Relaxed surfaces of RhCuGa2 (P21)

Miller indices refer to the conventional cell with roughly a = 4.8 Å, b = 4.8 Å, c = 4.8 Å, beta = 90.0°. A slab's termination, or an adsorbate's site, needn't be the most stable one. Unless it was free, the lattice is the bulk crystal's, which may come from another functional.

A (100) slab (6 Cu, 12 Ga and 6 Rh atoms), relaxed in r2SCAN+rVV10:
24
Lattice="4.7667 0 0 0 4.8157 0 0 0 27.1724" pbc="T T F"
Ga 0.736 4.076 7.414
Cu 3.098 3.053 7.494
Ga 2.996 0.724 7.944
Rh 0.651 1.688 8.159
Ga 1.937 3.121 9.743
Rh 4.261 4.137 9.662
Cu 1.955 0.658 10.487
Ga 4.386 1.682 10.452
Cu 3.013 3.113 11.976
Ga 0.539 4.115 12.022
Ga 3.013 0.786 12.799
Rh 0.718 1.738 12.833
Rh 4.289 4.146 14.339
Ga 1.994 3.193 14.373
Cu 1.995 0.705 15.197
Ga 4.468 1.707 15.151
Cu 3.052 3.066 16.685
Ga 0.621 4.089 16.72
Ga 3.07 0.714 17.43
Rh 0.746 1.73 17.51
Rh 4.356 4.096 19.013
Ga 2.012 3.132 19.229
Cu 1.91 0.645 19.678
Ga 4.272 1.668 19.758

A (010) slab (6 Cu, 12 Ga and 6 Rh atoms), relaxed in r2SCAN+rVV10 with the first 8 atoms held:
24
Lattice="4.7295 0 0 -0.0607 4.7663 0 0 0 27.4096" pbc="T T F"
Ga 1.598 0.411 12.026
Rh 3.939 4.169 11.986
Ga 3.963 1.869 12.91
Cu 1.651 2.875 13.016
Rh 0.73 0.597 14.394
Ga 3.071 4.355 14.434
Ga 0.705 2.897 15.318
Cu 3.018 1.892 15.424
Ga 1.721 0.253 7.265
Rh 4.002 4.196 7.331
Ga 4.051 1.855 7.897
Cu 1.727 2.735 8.206
Rh 0.744 0.607 9.603
Ga 3.076 4.347 9.637
Ga 0.701 2.897 10.487
Cu 3.024 1.89 10.596
Rh 3.943 4.14 16.828
Ga 1.619 0.386 16.853
Ga 4.019 1.814 17.649
Cu 1.678 2.868 17.787
Rh 0.733 0.587 19.218
Ga 3.034 4.406 19.38
Cu 2.861 1.989 19.928
Ga 0.454 2.943 20.014

A (10-2) slab (10 Cu, 20 Ga and 10 Rh atoms), relaxed in r2SCAN+rVV10:
40
Lattice="4.8157 0 0 0 10.6462 0 0 0 23.3493" pbc="T T F"
Ga 1.752 1.497 7.078
Rh 0.668 6.887 7.347
Ga 3.114 7.627 7.35
Cu 1.71 3.894 7.409
Ga 0.701 9.444 7.377
Cu 4.212 2.292 7.572
Ga 4.137 4.819 7.606
Rh 3.125 10.18 7.739
Ga 1.678 5.762 9.247
Rh 0.666 0.382 9.384
Cu 1.723 8.29 9.433
Ga 3.11 1.24 9.58
Ga 0.73 2.955 9.555
Rh 3.12 3.84 9.745
Cu 4.138 6.55 9.692
Ga 4.039 9.079 9.854
Rh 0.692 4.628 11.438
Ga 1.609 9.97 11.417
Cu 1.696 1.844 11.566
Ga 3.128 5.472 11.694
Ga 0.721 7.215 11.655
Cu 4.104 0.197 11.784
Ga 4.017 2.717 11.932
Rh 3.099 8.06 11.911
Ga 1.631 3.608 13.495
Rh 0.712 8.848 13.605
Cu 1.731 6.137 13.658
Ga 0.702 0.801 13.769
Ga 3.138 9.732 13.794
Cu 4.131 4.398 13.917
Rh 3.074 1.659 13.966
Ga 4.086 6.925 14.102
Rh 0.717 2.507 15.61
Ga 1.729 7.868 15.743
Cu 1.804 10.395 15.777
Cu 4.118 8.793 15.941
Ga 3.108 3.243 15.973
Ga 0.706 5.06 15.999
Rh 3.076 5.8 16.002
Ga 4.16 0.544 16.271

A (110) slab (8 Cu, 16 Ga and 8 Rh atoms), relaxed in r2SCAN+rVV10 with the first 12 atoms held:
32
Lattice="4.7667 0 0 0.0602 6.7495 0 0 0 27.2364" pbc="T T F"
Cu 1.974 1.539 11.298
Rh 4.299 6.641 11.586
Rh 0.708 3.889 12.22
Ga 1.999 5.985 12.236
Ga 3.008 3.226 12.864
Ga 0.511 1.536 13.318
Ga 4.496 5.5 13.918
Cu 2.974 0.771 13.952
Cu 2.034 4.853 14.672
Rh 4.299 3.205 14.96
Rh 0.708 0.453 15.595
Ga 1.999 2.549 15.611
Ga 4.354 5.371 7.345
Cu 3.046 0.766 7.424
Ga 1.509 2.586 7.929
Cu 1.989 4.981 8.06
Rh 3.902 3.15 8.267
Rh 0.533 0.462 8.767
Ga 2.869 6.663 9.617
Ga 0.342 4.845 9.945
Ga 4.459 2.175 10.498
Cu 2.764 4.066 10.512
Ga 3.069 6.585 16.293
Ga 0.559 4.889 16.713
Cu 3.004 4.106 17.236
Ga 4.599 2.091 17.251
Cu 2.268 1.689 18.224
Rh 4.196 6.446 18.473
Rh 0.845 3.804 18.971
Ga 1.831 6.123 19.082
Ga 3.251 3.972 19.683
Ga 0.027 1.631 19.815

A (100) slab (4 Cu, 8 Ga and 4 Rh atoms), relaxed in RPBE:
16
Lattice="4.8885 0 0 0 4.9292 0 0 0 22.6901" pbc="T T F"
Cu 3.174 3.147 7.508
Ga 0.747 4.193 7.453
Ga 3.069 0.764 7.983
Rh 0.657 1.749 8.202
Ga 1.983 3.203 9.822
Rh 4.349 4.244 9.756
Cu 1.97 0.679 10.541
Ga 4.483 1.736 10.528
Cu 3.076 3.143 12.15
Ga 0.563 4.2 12.163
Ga 3.063 0.738 12.868
Rh 0.697 1.779 12.935
Rh 4.389 4.213 14.488
Ga 1.977 3.229 14.707
Cu 1.872 0.683 15.182
Ga 4.299 1.728 15.237

A (100) slab with H added as an adsorbate (8 Cu, 16 Ga, 1 H and 8 Rh atoms), relaxed in RPBE with the first 18 atoms held:
33
Lattice="4.8885 4.9292 0 -4.8885 4.9292 0 0 0 22.6901" pbc="T T F"
Ga -4.141 4.193 6.203
Ga 0.747 4.193 6.203
Cu -1.714 3.147 6.258
Cu -1.714 8.077 6.258
Ga -1.82 5.694 6.733
Ga 3.069 5.694 6.733
Rh 0.657 1.749 6.952
Rh 0.657 6.678 6.952
Rh -0.539 4.244 8.506
Rh -0.539 9.173 8.506
Ga -2.905 3.203 8.572
Ga 1.983 3.203 8.572
Ga -0.405 1.736 9.278
Cu -2.918 5.608 9.291
Cu 1.97 5.608 9.291
Ga -0.405 6.665 9.278
Cu -1.812 3.143 10.9
Cu 3.076 3.143 10.9
Ga 0.569 4.203 10.909
Ga 0.549 9.135 10.922
Ga 3.079 5.642 11.609
Ga -1.833 5.673 11.609
Rh 0.7 1.789 11.699
Rh 0.695 6.715 11.695
Rh -0.503 4.227 13.23
Ga -2.86 3.197 13.371
Rh -0.469 9.159 13.353
Ga 1.964 3.231 13.485
Cu 1.855 5.614 13.922
Ga -0.638 1.779 13.966
Cu -3.004 5.585 13.956
Ga -0.615 6.652 13.99
H -4.262 4.484 14.633
